Relaxed structures: I4/mmm Ca4P2O(001) on P-4m2 InGaAs2(100) [zincblende (110)]

6 cells of Ca4P2O(001) on 5 of InGaAs2(100), with [2-10] along [02-1]; the film is strained by +3.0% and −1.4% in the plane and −0.2% along its normal. The learned potential PET-MAD placed the film on the substrate, for up to three pairs of terminations. DFT then relaxed up to 6 Å on each side of the interface, with the rest of the substrate held and the rest of the film rigid, and the same atoms of each slab alone.

The interface (60 As, 72 Ca, 30 Ga, 30 In, 18 O and 36 P atoms), relaxed in r2SCAN+rVV10:
246
Lattice="-8.2574 5.929 0 -4.1287 -11.8581 0 0 0 60.48" pbc="T T F"
As -4.133 -10.386 7.492
As -8.261 -4.457 7.492
As -4.133 -4.457 7.492
As -8.261 1.472 7.492
As -4.133 1.472 7.492
Ga -6.197 -9.287 8.261
Ga -10.325 -3.358 8.261
Ga -6.197 -3.358 8.261
Ga -2.068 -3.358 8.261
Ga -6.197 2.571 8.261
In -4.128 -11.829 9.727
In -8.256 -5.9 9.727
In -4.128 -5.9 9.727
In -8.256 0.029 9.727
In -4.128 0.029 9.727
As -6.194 -7.513 9.921
As -10.323 -1.583 9.921
As -6.194 -1.583 9.921
As -2.065 -1.583 9.921
As -6.194 4.346 9.921
As -4.127 -10.293 11.897
As -8.255 -4.364 11.897
As -4.127 -4.364 11.897
As -8.255 1.565 11.897
As -4.127 1.565 11.897
Ga -6.191 -8.914 11.963
Ga -10.32 -2.985 11.963
Ga -6.191 -2.985 11.963
Ga -2.063 -2.985 11.963
Ga -6.191 2.944 11.963
As -6.193 -7.531 13.999
In -8.257 -5.929 13.999
In -4.129 -5.929 13.999
As -10.322 -1.602 13.999
As -6.193 -1.602 13.999
As -2.064 -1.602 13.999
In -8.257 0 13.999
In -4.129 0 13.999
In 0 0 13.999
As -6.193 4.327 13.999
As -4.129 -10.256 16.063
Ga -6.193 -8.893 16.063
As -8.257 -4.327 16.063
As -4.129 -4.327 16.063
Ga -10.322 -2.964 16.063
Ga -6.193 -2.965 16.063
Ga -2.064 -2.965 16.063
As -8.257 1.602 16.063
As -4.129 1.602 16.063
Ga -6.193 2.965 16.063
As -6.193 -7.531 18.127
In -8.257 -5.929 18.127
In -4.129 -5.929 18.127
As -10.322 -1.602 18.127
As -6.193 -1.602 18.127
As -2.064 -1.602 18.127
In -8.257 0 18.127
In -4.129 0 18.127
In 0 0 18.127
As -6.193 4.327 18.127
As -4.129 -10.256 20.192
Ga -6.193 -8.893 20.192
As -8.257 -4.327 20.192
As -4.129 -4.327 20.192
Ga -10.322 -2.964 20.192
Ga -6.193 -2.965 20.192
Ga -2.064 -2.965 20.192
As -8.257 1.602 20.192
As -4.129 1.602 20.192
Ga -6.193 2.965 20.192
As -6.193 -7.531 22.256
In -8.257 -5.929 22.256
In -4.129 -5.929 22.256
As -10.322 -1.602 22.256
As -6.193 -1.602 22.256
As -2.064 -1.602 22.256
In -8.257 0 22.256
In -4.129 0 22.256
In 0 0 22.256
As -6.193 4.327 22.256
As -4.129 -10.256 24.32
Ga -6.193 -8.893 24.32
As -8.257 -4.327 24.32
As -4.129 -4.327 24.32
Ga -10.322 -2.964 24.32
Ga -6.193 -2.965 24.32
Ga -2.064 -2.965 24.32
As -8.257 1.602 24.32
As -4.129 1.602 24.32
Ga -6.193 2.965 24.32
As -6.136 -7.46 26.318
In -8.252 -5.938 26.343
As -10.356 -1.509 26.293
In -4.138 -0.058 26.323
As -6.204 -1.619 26.356
As -2.065 -1.634 26.357
In -0.017 -0.007 26.416
As -6.203 4.324 26.364
In -8.243 0.023 26.452
In -4.123 -5.765 26.565
Ga -6.222 -8.903 28.273
As -8.226 -4.156 28.328
Ga -10.401 -2.905 28.272
As -4.151 1.625 28.32
Ga -6.254 2.968 28.429
As -4.148 -10.243 28.49
Ga -6.05 -2.893 28.465
Ga -2.028 -2.908 28.472
As -8.279 1.575 28.573
As -4.101 -4.371 28.862
In -8.323 -6.233 29.753
In -3.997 -0.234 30.09
As -10.261 -1.738 30.351
As -6.529 -7.95 30.479
As -6.24 -1.474 30.481
As -6.197 4.231 30.512
As -1.898 -1.659 30.563
In -12.178 -5.806 30.673
In -8.472 0.101 30.79
In -4.315 -6.833 31.079
Ca -4.457 -3.266 32.015
Ca -6.308 -10.16 32.95
Ca -7.958 3.462 32.86
Ca -7.987 -6.538 33.011
Ca -9.937 -2.683 32.99
Ca -5.934 -0.215 33.135
P -11.496 -5.305 33.262
P -8.855 0.629 33.334
P -7.117 -3.455 33.54
P -4.959 -7.257 33.557
P -3.167 -1.224 33.616
P -4.96 2.561 33.626
Ca -2.912 -6.268 35.365
Ca -1.978 -3.307 35.425
O -10.153 -2.382 35.421
Ca -0.962 -0.387 35.426
O -8.13 3.579 35.416
O -6.044 -10.235 35.55
Ca -3.981 -9.27 35.498
Ca -10.201 -7.291 35.495
O -8.118 -6.332 35.458
Ca -5.97 -5.311 35.472
Ca -5.021 -2.394 35.542
Ca -8.076 -1.388 35.515
Ca -7.105 -8.299 35.648
Ca -9.027 -4.325 35.617
O -6.059 -0.381 35.612
Ca -7.064 1.618 35.59
Ca -3.989 0.61 35.656
O -3.942 -4.341 35.786
P -5.008 -7.297 37.544
P -11.201 -5.321 37.544
P -7.072 -3.344 37.544
P -2.944 -1.368 37.544
P -9.137 0.608 37.544
P -5.008 2.585 37.544
Ca -6.042 -10.262 38.106
Ca -8.106 -6.31 38.106
Ca -3.977 -4.333 38.106
Ca -10.17 -2.357 38.106
Ca -6.042 -0.381 38.106
Ca -8.106 3.572 38.106
Ca -5.009 -7.298 40.406
Ca -11.202 -5.321 40.406
Ca -7.074 -3.345 40.406
Ca -2.945 -1.368 40.406
Ca -9.138 0.608 40.406
Ca -5.009 2.584 40.406
P -6.041 -10.261 40.969
P -8.106 -6.309 40.969
P -3.977 -4.332 40.969
P -10.17 -2.356 40.969
P -6.041 -0.38 40.969
P -8.106 3.573 40.969
Ca -3.977 -9.274 43.002
Ca -7.073 -8.285 43.002
Ca -10.17 -7.297 43.002
O -5.009 -7.297 43.001
Ca -2.945 -6.309 43.002
O -11.202 -5.321 43.001
Ca -6.041 -5.321 43.002
Ca -9.137 -4.333 43.002
O -7.073 -3.344 43.001
Ca -1.913 -3.344 43.002
Ca -5.009 -2.356 43.002
Ca -8.106 -1.368 43.002
O -2.944 -1.368 43.001
Ca -0.88 -0.38 43.002
O -9.137 0.608 43.001
Ca -3.977 0.608 43.002
Ca -7.073 1.596 43.002
O -5.009 2.585 43.001
P -6.04 -10.262 45.036
P -8.105 -6.309 45.036
P -3.976 -4.333 45.036
P -10.169 -2.356 45.036
P -6.04 -0.38 45.036
P -8.105 3.573 45.036
Ca -5.009 -7.298 45.598
Ca -11.202 -5.322 45.598
Ca -7.074 -3.345 45.598
Ca -2.945 -1.369 45.598
Ca -9.138 0.607 45.598
Ca -5.009 2.584 45.598
Ca -6.042 -10.262 47.898
Ca -8.106 -6.309 47.898
Ca -3.977 -4.333 47.898
Ca -10.17 -2.357 47.898
Ca -6.042 -0.38 47.898
Ca -8.106 3.572 47.898
P -5.009 -7.297 48.461
P -11.202 -5.321 48.461
P -7.074 -3.344 48.461
P -2.945 -1.368 48.461
P -9.138 0.609 48.461
P -5.009 2.585 48.461
O -6.042 -10.264 50.548
Ca -3.979 -9.277 50.515
Ca -7.077 -8.288 50.5
Ca -10.172 -7.301 50.515
O -8.106 -6.311 50.548
Ca -2.948 -6.312 50.5
Ca -6.043 -5.324 50.515
Ca -9.141 -4.335 50.5
O -3.977 -4.335 50.548
Ca -1.914 -3.348 50.515
O -10.17 -2.358 50.548
Ca -5.013 -2.359 50.5
Ca -8.107 -1.371 50.515
O -6.042 -0.382 50.548
Ca -0.884 -0.383 50.5
Ca -3.979 0.605 50.515
Ca -7.077 1.594 50.5
O -8.106 3.571 50.548
P -5.012 -7.301 52.56
P -11.205 -5.325 52.56
P -7.076 -3.348 52.56
P -2.947 -1.372 52.56
P -9.14 0.604 52.56
P -5.012 2.581 52.56
Ca -6.042 -10.259 53.005
Ca -8.106 -6.306 53.005
Ca -3.977 -4.33 53.005
Ca -10.17 -2.353 53.005
Ca -6.042 -0.377 53.005
Ca -8.106 3.576 53.005

The strained slab of I4/mmm Ca4P2O(001) alone (72 Ca, 18 O and 36 P atoms), relaxed in r2SCAN+rVV10:
126
Lattice="-8.2574 5.929 0 -4.1287 -11.8581 0 0 0 33.6" pbc="T T F"
Ca -6.048 -10.259 6.795
Ca -8.111 -6.304 6.796
Ca -3.981 -4.334 6.795
Ca -10.163 -2.359 6.797
Ca -6.042 -0.371 6.797
Ca -8.121 3.568 6.796
P -5.011 -7.3 7.237
P -11.2 -5.325 7.24
P -7.078 -3.348 7.241
P -2.945 -1.375 7.238
P -9.138 0.605 7.24
P -5.01 2.575 7.241
O -6.042 -10.266 9.245
O -3.979 -4.336 9.25
O -10.17 -2.359 9.249
O -6.042 -0.383 9.249
O -8.108 3.569 9.249
Ca -3.977 -9.276 9.28
Ca -7.082 -8.293 9.299
Ca -10.172 -7.296 9.281
O -8.107 -6.313 9.251
Ca -2.948 -6.312 9.301
Ca -6.041 -5.329 9.285
Ca -9.136 -4.334 9.306
Ca -1.913 -3.348 9.288
Ca -5.018 -2.362 9.298
Ca -8.109 -1.365 9.286
Ca -0.878 -0.381 9.301
Ca -3.973 0.597 9.288
Ca -7.068 1.597 9.305
P -5.009 -7.298 11.345
P -11.202 -5.322 11.345
P -7.074 -3.345 11.345
P -2.945 -1.369 11.345
P -9.138 0.607 11.345
P -5.009 2.584 11.345
Ca -6.043 -10.263 11.907
Ca -8.107 -6.311 11.907
Ca -3.978 -4.334 11.907
Ca -10.171 -2.358 11.907
Ca -6.043 -0.382 11.907
Ca -8.107 3.571 11.907
Ca -5.011 -7.298 14.207
Ca -11.204 -5.322 14.207
Ca -7.075 -3.346 14.207
Ca -2.946 -1.369 14.207
Ca -9.139 0.607 14.207
Ca -5.011 2.583 14.207
P -6.043 -10.262 14.77
P -8.107 -6.309 14.77
P -3.978 -4.333 14.77
P -10.171 -2.357 14.77
P -6.043 -0.38 14.77
P -8.107 3.572 14.77
Ca -3.978 -9.274 16.803
Ca -7.074 -8.286 16.803
Ca -10.171 -7.298 16.803
O -5.01 -7.298 16.802
Ca -2.946 -6.31 16.803
O -11.203 -5.321 16.802
Ca -6.043 -5.322 16.803
Ca -9.139 -4.333 16.803
O -7.074 -3.345 16.802
Ca -1.914 -3.345 16.803
Ca -5.01 -2.357 16.803
Ca -8.107 -1.369 16.803
O -2.946 -1.369 16.802
Ca -0.881 -0.381 16.803
O -9.139 0.608 16.802
Ca -3.978 0.607 16.803
Ca -7.074 1.596 16.803
O -5.01 2.584 16.802
P -6.041 -10.262 18.837
P -8.106 -6.31 18.837
P -3.977 -4.333 18.837
P -10.17 -2.357 18.837
P -6.041 -0.381 18.837
P -8.106 3.572 18.837
Ca -5.01 -7.299 19.398
Ca -11.203 -5.323 19.398
Ca -7.075 -3.346 19.398
Ca -2.946 -1.37 19.398
Ca -9.139 0.607 19.398
Ca -5.01 2.583 19.398
Ca -6.043 -10.263 21.699
Ca -8.107 -6.31 21.699
Ca -3.978 -4.334 21.699
Ca -10.171 -2.357 21.699
Ca -6.043 -0.381 21.699
Ca -8.107 3.572 21.699
P -5.01 -7.298 22.261
P -11.203 -5.321 22.261
P -7.075 -3.345 22.261
P -2.946 -1.369 22.261
P -9.139 0.608 22.261
P -5.01 2.584 22.261
O -6.043 -10.265 24.349
Ca -3.98 -9.278 24.315
Ca -7.078 -8.289 24.301
Ca -10.173 -7.301 24.315
O -8.107 -6.312 24.349
Ca -2.949 -6.313 24.301
Ca -6.044 -5.325 24.315
Ca -9.143 -4.336 24.301
O -3.979 -4.336 24.349
Ca -1.915 -3.349 24.315
O -10.171 -2.359 24.349
Ca -5.014 -2.36 24.301
Ca -8.108 -1.372 24.315
O -6.043 -0.383 24.349
Ca -0.885 -0.384 24.301
Ca -3.98 0.604 24.315
Ca -7.078 1.593 24.301
O -8.107 3.57 24.349
P -5.013 -7.302 26.361
P -11.206 -5.326 26.361
P -7.077 -3.349 26.361
P -2.948 -1.373 26.361
P -9.141 0.603 26.361
P -5.013 2.58 26.361
Ca -6.043 -10.259 26.805
Ca -8.107 -6.307 26.805
Ca -3.978 -4.33 26.805
Ca -10.171 -2.354 26.805
Ca -6.043 -0.378 26.805
Ca -8.107 3.575 26.805

The interface (60 As, 72 Ca, 30 Ga, 30 In, 18 O and 36 P atoms), relaxed in r2SCAN+rVV10:
246
Lattice="-8.2574 5.929 0 -4.1287 -11.8581 0 0 0 60.48" pbc="T T F"
As -6.199 -7.756 7.462
As -10.328 -1.828 7.462
As -6.199 -1.828 7.462
As -2.07 -1.828 7.462
As -6.199 4.101 7.462
In -8.263 -6.349 8.1
In -4.135 -6.349 8.1
In -8.263 -0.42 8.1
In -4.135 -0.42 8.1
In -8.263 5.509 8.1
As -4.128 -10.253 9.708
Ga -6.192 -8.88 9.662
As -8.257 -4.324 9.708
As -4.128 -4.324 9.708
Ga -10.32 -2.951 9.662
Ga -6.192 -2.951 9.662
Ga -2.063 -2.951 9.662
As -8.257 1.605 9.708
As -4.128 1.605 9.708
Ga -6.192 2.978 9.662
As -6.192 -7.551 11.777
In -8.256 -5.935 11.8
In -4.128 -5.935 11.8
As -10.321 -1.622 11.777
As -6.192 -1.622 11.777
As -2.064 -1.622 11.777
In -8.256 -0.006 11.8
In -4.128 -0.006 11.8
As -6.192 4.307 11.777
In -8.256 5.923 11.8
As -4.129 -10.256 13.85
Ga -6.193 -8.893 13.85
As -8.257 -4.327 13.85
As -4.129 -4.327 13.85
Ga -10.322 -2.964 13.85
Ga -6.193 -2.965 13.85
Ga -2.064 -2.965 13.85
As -8.257 1.602 13.85
As -4.129 1.602 13.85
Ga -6.193 2.965 13.85
As -6.193 -7.531 15.914
In -8.257 -5.929 15.914
In -4.129 -5.929 15.914
As -10.322 -1.602 15.914
As -6.193 -1.602 15.914
As -2.064 -1.602 15.914
In -8.257 0 15.914
In -4.129 0 15.914
In 0 0 15.914
As -6.193 4.327 15.914
As -4.129 -10.256 17.978
Ga -6.193 -8.893 17.978
As -8.257 -4.327 17.978
As -4.129 -4.327 17.978
Ga -10.322 -2.964 17.978
Ga -6.193 -2.965 17.978
Ga -2.064 -2.965 17.978
As -8.257 1.602 17.978
As -4.129 1.602 17.978
Ga -6.193 2.965 17.978
As -6.193 -7.531 20.043
In -8.257 -5.929 20.043
In -4.129 -5.929 20.043
As -10.322 -1.602 20.043
As -6.193 -1.602 20.043
As -2.064 -1.602 20.043
In -8.257 0 20.043
In -4.129 0 20.043
In 0 0 20.043
As -6.193 4.327 20.043
As -4.129 -10.256 22.107
Ga -6.193 -8.893 22.107
As -8.257 -4.327 22.107
As -4.129 -4.327 22.107
Ga -10.322 -2.964 22.107
Ga -6.193 -2.965 22.107
Ga -2.064 -2.965 22.107
As -8.257 1.602 22.107
As -4.129 1.602 22.107
Ga -6.193 2.965 22.107
As -6.193 -7.531 24.171
In -8.257 -5.929 24.171
In -4.129 -5.929 24.171
As -10.322 -1.602 24.171
As -6.193 -1.602 24.171
As -2.064 -1.602 24.171
In -8.257 0 24.171
In -4.129 0 24.171
In 0 0 24.171
As -6.193 4.327 24.171
Ga -6.208 -8.952 26.154
As -8.23 -4.29 26.231
As -4.133 -4.255 26.21
Ga -10.345 -3.016 26.167
As -8.281 1.609 26.229
Ga -6.183 2.886 26.151
As -4.153 -10.33 26.282
Ga -6.182 -2.85 26.346
Ga -2.069 -2.905 26.346
As -4.121 1.526 26.282
As -6.177 -7.445 28.105
As -10.293 -1.499 28.114
As -6.205 4.307 28.148
In -8.302 -5.936 28.247
In -4.135 -5.85 28.246
In -8.088 -0.045 28.23
In -4.125 -0.081 28.393
In -0.072 -0.111 28.384
As -2.102 -1.761 28.624
As -6.16 -1.734 28.58
Ga -6.154 -9.241 29.686
Ga -10.331 -3.297 29.675
Ga -6.128 2.636 29.88
As -8.169 1.414 30.447
As -4.104 -10.315 30.465
As -8.63 -4.774 30.573
As -4.109 -4.825 30.598
As -4.006 1.567 30.603
Ga -2.192 -3.299 30.941
Ga -6.362 -4.552 31.46
Ca -6.727 -0.883 31.809
Ca -1.336 -0.008 32.79
Ca -8.112 -8.114 33.014
Ca -3.714 -6.433 33.006
Ca -10.25 -4.156 32.999
Ca -7.792 2.147 33.174
P -2.384 -2.846 33.279
P -9.065 -1.193 33.484
P -4.864 -9.053 33.624
P -6.783 -5.227 33.585
P -5.088 0.922 33.596
P -6.839 4.854 33.573
Ca -7.887 -3.081 35.44
Ca -3.859 -1.079 35.356
O -7.932 -8.035 35.501
O -3.769 -6.044 35.476
O -9.981 -4.091 35.545
Ca -4.821 -4.053 35.461
Ca -6.912 -0.175 35.54
Ca -9.96 0.848 35.51
Ca -2.796 1.821 35.515
Ca -3.823 -10.974 35.628
Ca -5.83 -7.1 35.592
Ca -8.984 -6.069 35.581
Ca -10.977 -2.108 35.625
O -1.75 -0.123 35.62
O -7.94 1.862 35.614
Ca -8.95 3.872 35.619
Ca -5.859 2.814 35.67
O -5.844 -2.125 35.801
P -4.825 -9.023 37.568
P -6.889 -5.071 37.568
P -2.761 -3.094 37.568
P -8.954 -1.118 37.568
P -4.825 0.859 37.568
P -6.889 4.811 37.568
Ca -7.923 -8.036 38.129
Ca -3.794 -6.059 38.129
Ca -9.987 -4.083 38.129
Ca -5.858 -2.107 38.129
Ca -1.73 -0.13 38.129
Ca -7.923 1.846 38.129
Ca -4.826 -9.024 40.43
Ca -6.891 -5.071 40.43
Ca -2.762 -3.094 40.43
Ca -8.955 -1.118 40.43
Ca -4.826 0.858 40.43
Ca -6.891 4.811 40.43
P -7.923 -8.035 40.992
P -3.794 -6.058 40.992
P -9.987 -4.082 40.992
P -5.858 -2.106 40.992
P -1.73 -0.129 40.992
P -7.923 1.847 40.992
O -4.826 -9.023 43.024
Ca -5.858 -7.047 43.025
Ca -8.955 -6.059 43.026
Ca -12.051 -5.07 43.025
O -6.89 -5.07 43.024
Ca -4.826 -4.082 43.026
Ca -7.923 -3.094 43.025
O -2.761 -3.094 43.024
Ca -11.019 -2.106 43.026
O -8.954 -1.118 43.024
Ca -3.794 -1.118 43.025
Ca -6.89 -0.13 43.026
Ca -9.987 0.859 43.025
O -4.826 0.859 43.024
Ca -2.761 1.847 43.026
Ca -5.858 2.835 43.025
Ca -8.954 3.823 43.026
O -6.89 4.812 43.024
P -7.922 -8.035 45.059
P -3.793 -6.059 45.059
P -9.986 -4.082 45.059
P -5.857 -2.106 45.059
P -1.729 -0.13 45.059
P -7.922 1.847 45.059
Ca -4.826 -9.024 45.621
Ca -6.891 -5.071 45.621
Ca -2.762 -3.095 45.621
Ca -8.955 -1.119 45.621
Ca -4.826 0.858 45.621
Ca -6.891 4.811 45.621
Ca -7.923 -8.035 47.921
Ca -3.794 -6.059 47.921
Ca -9.987 -4.083 47.921
Ca -5.859 -2.106 47.921
Ca -1.73 -0.13 47.921
Ca -7.923 1.846 47.921
P -4.826 -9.023 48.484
P -6.891 -5.07 48.484
P -2.762 -3.094 48.484
P -8.955 -1.118 48.484
P -4.826 0.859 48.484
P -6.891 4.811 48.484
Ca -5.86 -7.05 50.538
Ca -8.958 -6.061 50.523
Ca -12.053 -5.074 50.538
Ca -4.83 -4.085 50.523
Ca -7.924 -3.098 50.538
Ca -11.023 -2.109 50.523
Ca -3.796 -1.121 50.538
Ca -6.894 -0.132 50.523
Ca -9.989 0.855 50.538
Ca -2.765 1.844 50.523
Ca -5.86 2.832 50.538
Ca -8.958 3.82 50.523
O -7.923 -8.037 50.571
O -3.794 -6.061 50.571
O -9.987 -4.084 50.571
O -5.859 -2.108 50.571
O -1.73 -0.132 50.571
O -7.923 1.845 50.571
P -4.829 -9.027 52.583
P -6.893 -5.074 52.583
P -2.764 -3.098 52.583
P -8.957 -1.122 52.583
P -4.829 0.855 52.583
P -6.893 4.807 52.583
Ca -7.923 -8.032 53.028
Ca -3.794 -6.056 53.028
Ca -9.987 -4.079 53.028
Ca -5.858 -2.103 53.028
Ca -1.73 -0.127 53.028
Ca -7.923 1.85 53.028
